Relaxed surfaces of Ca2HfZrO6 (P42/n)

Miller indices refer to the conventional cell with roughly a = 8.0 Å, c = 8.0 Å. A slab's termination, or an adsorbate's site, needn't be the most stable one. Unless it was free, the lattice is the bulk crystal's, which may come from another functional.

A (100) slab (16 Ca, 8 Hf, 48 O and 8 Zr atoms), relaxed in r2SCAN with the first 28 atoms held:
80
Lattice="8.0106 0 0 0 8.0486 0 0 0 29.59" pbc="T T F"
O 4.305 2.004 13.078
O 6.015 4.404 13.173
O 0.456 6.028 13.21
O 6.001 7.667 13.175
Zr 0 0 13.555
Hf 4.005 0 13.555
Hf 0 4.024 13.555
Zr 4.005 4.024 13.555
O 2.01 0.382 13.935
O 7.554 2.02 13.899
O 1.995 3.644 13.937
O 3.706 6.044 14.031
O 4.461 0.345 15.559
Ca 2.003 2.012 15.567
Ca 6.008 2.012 15.567
O 4.461 3.68 15.575
O 7.711 4.501 15.559
Ca 1.817 6.036 15.567
Ca 5.822 6.036 15.567
O 7.711 7.572 15.575
O 3.706 6.029 17.103
O 1.995 0.38 17.197
O 7.554 2.004 17.235
O 2.01 3.642 17.199
Hf 0 0 17.579
Zr 4.005 0 17.579
Zr 0 4.024 17.579
Hf 4.005 4.024 17.579
O 4.305 0.37 7.546
Ca 5.952 1.824 7.528
Ca 2.64 1.965 7.611
O 4.37 3.436 7.556
O 7.87 4.618 7.552
O 7.674 7.696 7.56
Ca 1.542 6.194 7.835
Ca 6.081 6.067 7.884
O 3.576 5.975 9.03
O 1.963 0.363 9.096
O 2.012 3.471 9.204
O 7.326 2.026 9.286
Zr 0.025 3.954 9.446
Hf 7.991 0.105 9.523
Hf 4.046 4.003 9.495
Zr 4.009 7.976 9.561
O 6.001 4.519 9.813
O 5.997 7.532 9.847
O 0.426 6.072 9.893
O 4.301 1.965 10.011
O 0.231 0.515 11.543
Ca 2.246 2.055 11.531
O 0.255 3.632 11.545
O 3.514 4.266 11.527
Ca 2.024 5.97 11.544
Ca 6.376 6.007 11.544
Ca 6.193 2.053 11.599
O 3.451 7.737 11.56
O 0.516 6.044 17.92
O 5.999 4.403 18.023
O 6.012 7.669 18.024
O 4.272 2.019 18.061
Ca 2.191 2.014 19.379
O 0.389 0.47 19.604
O 0.395 3.547 19.616
O 3.432 4.343 19.556
O 3.425 7.728 19.566
Ca 5.999 2.012 19.707
Ca 1.812 6.036 19.867
Ca 5.942 6.036 19.889
O 5.947 0.123 21.13
O 3.833 2.005 21.122
O 5.963 3.901 21.128
O 7.856 6.025 21.185
Hf 3.879 8.018 21.447
Zr 0.01 0.109 21.525
Hf 0.002 3.927 21.501
Zr 3.873 4.059 21.471
O 4.267 6.042 21.661
O 1.94 4.244 21.98
O 1.957 7.832 21.983
O 7.898 2.022 22.108

A (001) slab (16 Ca, 8 Hf, 48 O and 8 Zr atoms), relaxed in r2SCAN with the first 36 atoms held:
80
Lattice="8.0486 0 0 0 8.0486 0 0 0 31.0412" pbc="T T F"
O 0.477 6.029 11.815
O 3.548 6.044 11.815
O 6.045 4.369 11.971
O 6.028 7.704 11.971
Ca 6.036 2.012 13.332
O 0.382 0.38 13.525
O 3.644 0.382 13.511
Ca 2.012 2.012 13.518
O 0.38 3.642 13.511
O 3.642 3.644 13.525
Ca 6.036 6.036 13.518
Ca 2.012 6.036 13.704
O 4.369 6.028 15.064
O 7.704 6.045 15.064
O 6.044 0.477 15.221
O 6.029 3.548 15.221
Hf 0 0 15.521
Zr 4.024 0 15.521
Zr 0 4.024 15.521
Hf 4.024 4.024 15.521
O 2.02 4.501 15.82
O 2.004 7.572 15.82
O 0.345 2.004 15.977
O 3.68 2.02 15.977
Ca 6.036 2.012 17.337
Ca 2.012 2.012 17.523
O 4.406 4.404 17.516
O 7.669 4.406 17.53
Ca 6.036 6.036 17.523
O 4.404 7.667 17.53
O 7.667 7.669 17.516
Ca 2.012 6.036 17.709
O 2.02 0.345 19.07
O 2.004 3.68 19.07
O 4.501 2.004 19.226
O 7.572 2.02 19.226
O 4.74 6.219 7.187
O 3.982 2.254 7.455
Hf 3.92 4.359 7.637
Zr 4.371 0.187 7.717
O 2.157 4.765 7.908
O 6.049 0.463 8.435
Ca 6.593 6.236 8.999
O 4.622 4.404 9.445
O 3.438 7.895 9.398
Ca 6.115 2.502 9.521
O 7.617 4.338 9.528
Ca 1.8 1.831 9.633
O 0.34 7.613 9.565
Ca 1.882 5.975 9.791
O 2.046 3.703 10.964
O 7.635 2.031 11.144
O 4.562 2.021 11.197
Zr 0.011 0.004 11.515
Hf 3.971 0.049 11.546
O 2.031 0.688 11.482
Zr 4.028 4.052 11.538
Hf 8.047 4.066 11.483
Zr 0.004 0.027 19.503
Zr 4.035 4.028 19.526
Hf 7.995 4.073 19.495
Hf 4.023 0.042 19.559
O 6.056 4.713 19.559
O 0.538 6.045 19.844
O 3.61 6.056 19.897
O 6.07 7.728 20.077
Ca 5.906 1.95 21.25
Ca 5.824 5.855 21.409
O 3.593 0.313 21.513
O 4.364 3.588 21.476
Ca 2.091 6.526 21.521
O 0.598 0.38 21.597
O 7.462 3.871 21.643
Ca 2.568 2.211 22.042
O 2.025 4.487 22.607
O 6.181 0.74 23.133
Zr 0.347 4.212 23.324
Hf 7.944 0.335 23.405
O 8.007 6.279 23.587
O 0.716 2.195 23.854

A (110) slab (16 Ca, 8 Hf, 48 O and 8 Zr atoms), relaxed in r2SCAN with the first 32 atoms held:
80
Lattice="8.0106 0 0 0 11.3825 0 0 0 25.8333" pbc="T T F"
Ca 2.003 0 11.447
Ca 6.008 0 11.447
O 2.01 2.307 11.448
Zr 0 2.846 11.447
Hf 4.005 2.846 11.447
O 6.001 3.384 11.446
Ca 2.003 5.691 11.447
Ca 6.008 5.691 11.447
O 6.001 7.998 11.448
Zr 0 8.537 11.447
Hf 4.005 8.537 11.447
O 2.01 9.076 11.446
O 7.554 1.173 12.632
O 3.549 4.506 12.62
O 0.456 6.865 12.632
O 4.461 10.197 12.62
O 4.305 1.765 13.201
O 0.3 3.937 13.212
O 3.706 7.457 13.201
O 7.711 9.628 13.212
O 6.015 5.69 13.754
O 1.995 11.381 13.754
Hf 0 0 14.293
Zr 4.005 0 14.293
Ca 2.188 2.846 14.293
Ca 6.194 2.846 14.293
Hf 0 5.691 14.293
Zr 4.005 5.691 14.293
Ca 1.817 8.537 14.293
Ca 5.822 8.537 14.293
O 6.015 0.001 14.831
O 1.995 5.693 14.831
O 3.884 1.924 7.742
O 7.959 3.727 7.743
O 4.126 7.615 7.742
O 0.051 9.418 7.743
O 6.082 0.24 8.101
O 1.929 5.931 8.101
Ca 6.053 2.662 8.466
Ca 1.957 8.354 8.466
Zr 4.083 0.201 8.618
Hf 0.042 5.439 8.642
Zr 3.927 5.892 8.618
Hf 7.968 11.131 8.642
Ca 1.925 2.696 8.666
Ca 6.086 8.387 8.666
O 1.989 0.059 8.786
O 6.021 5.751 8.786
O 7.827 1.698 9.711
O 3.657 4 9.722
O 0.184 7.389 9.711
O 4.353 9.692 9.722
O 4.342 1.099 10.381
O 0.356 4.604 10.382
O 3.669 6.79 10.381
O 7.655 10.295 10.382
O 0.244 1.818 15.273
O 4.247 3.853 15.272
O 7.766 7.51 15.273
O 3.764 9.545 15.272
O 3.445 1.244 15.94
O 7.443 4.453 15.924
O 4.566 6.936 15.94
O 0.568 10.145 15.924
Hf 3.968 3.059 17.033
Hf 4.042 8.751 17.033
Zr 7.971 2.626 17.054
Zr 0.04 8.317 17.054
Ca 2.004 0.002 17.212
Ca 6.007 5.693 17.212
Ca 5.99 0 17.317
O 5.863 2.401 17.27
O 1.884 3.27 17.26
Ca 2.021 5.691 17.317
O 2.148 8.092 17.27
O 6.126 8.961 17.26
O 0.067 0.907 17.977
O 4.088 4.772 17.967
O 7.944 6.598 17.977
O 3.922 10.463 17.967

A (101) slab (16 Ca, 8 Hf, 48 O and 8 Zr atoms), relaxed in r2SCAN with the first 32 atoms held:
80
Lattice="8.0486 0 0 0 11.3556 0 0 0 25.9057" pbc="T T F"
O 6.045 5.573 10.995
O 6.044 0.522 11.438
Ca 2.012 8.359 11.43
Ca 2.012 2.812 11.561
Hf 0 5.651 11.561
Zr 4.024 5.651 11.561
Ca 6.036 8.49 11.561
Hf 0 11.329 11.561
Zr 4.024 11.329 11.561
Ca 6.036 2.943 11.693
O 2.004 10.78 11.685
O 2.004 5.728 12.128
O 0.382 1.65 12.708
O 3.644 1.662 12.717
O 4.406 7.338 12.718
O 7.669 7.329 12.706
O 4.501 4.431 13.199
O 7.572 4.442 13.188
O 4.369 10.218 13.31
O 7.704 10.23 13.298
O 2.02 8.603 13.852
O 6.028 2.233 14.32
Ca 2.012 11.184 14.269
Zr 0 2.799 14.4
Hf 4.024 2.799 14.4
Ca 2.012 5.637 14.4
Zr 0 8.476 14.4
Hf 4.024 8.476 14.4
Ca 6.036 11.315 14.4
O 2.02 3.365 14.481
Ca 6.036 5.769 14.532
O 6.029 8.35 14.949
O 4.027 4.761 7.934
O 8.042 4.77 7.929
O 4.162 10.44 7.876
O 7.929 10.441 7.863
O 2.03 2.515 8.185
O 2.029 8.435 8.335
O 6.019 8.006 8.431
Ca 2.029 0.141 8.495
Ca 2.021 5.937 8.526
Ca 6.02 5.704 8.638
O 6.023 2.564 8.666
Zr 0.074 3 8.735
Hf 4.073 8.71 8.698
Zr 8.002 8.713 8.68
Ca 6.03 0.198 8.849
Hf 3.96 2.996 8.752
O 0.273 1.078 9.827
O 3.769 1.084 9.815
O 3.636 6.884 9.941
O 0.411 6.886 9.961
O 0.238 3.826 10.537
O 3.798 3.803 10.536
O 4.291 9.528 10.479
O 7.758 9.555 10.474
O 0.204 6.605 15.411
O 3.808 6.628 15.407
O 0.416 1.013 15.472
O 3.602 1.037 15.471
O 4.254 3.919 16.114
O 7.844 3.917 16.131
O 0.299 9.617 16.092
O 3.692 9.624 16.067
Ca 1.995 2.908 17.144
Hf 0.081 0.153 17.206
Zr 3.934 0.155 17.221
Hf 0.042 5.825 17.216
Zr 3.99 5.831 17.231
O 6.052 11.033 17.164
Ca 6.069 8.61 17.269
Ca 6.044 2.999 17.381
O 6.054 5.522 17.443
O 2.001 5.211 17.529
Ca 2.008 8.721 17.482
O 1.992 11.019 17.839
O 4.057 1.882 18.066
O 8.009 1.879 18.059
O 0.024 7.567 18.055
O 4.026 7.579 18.055
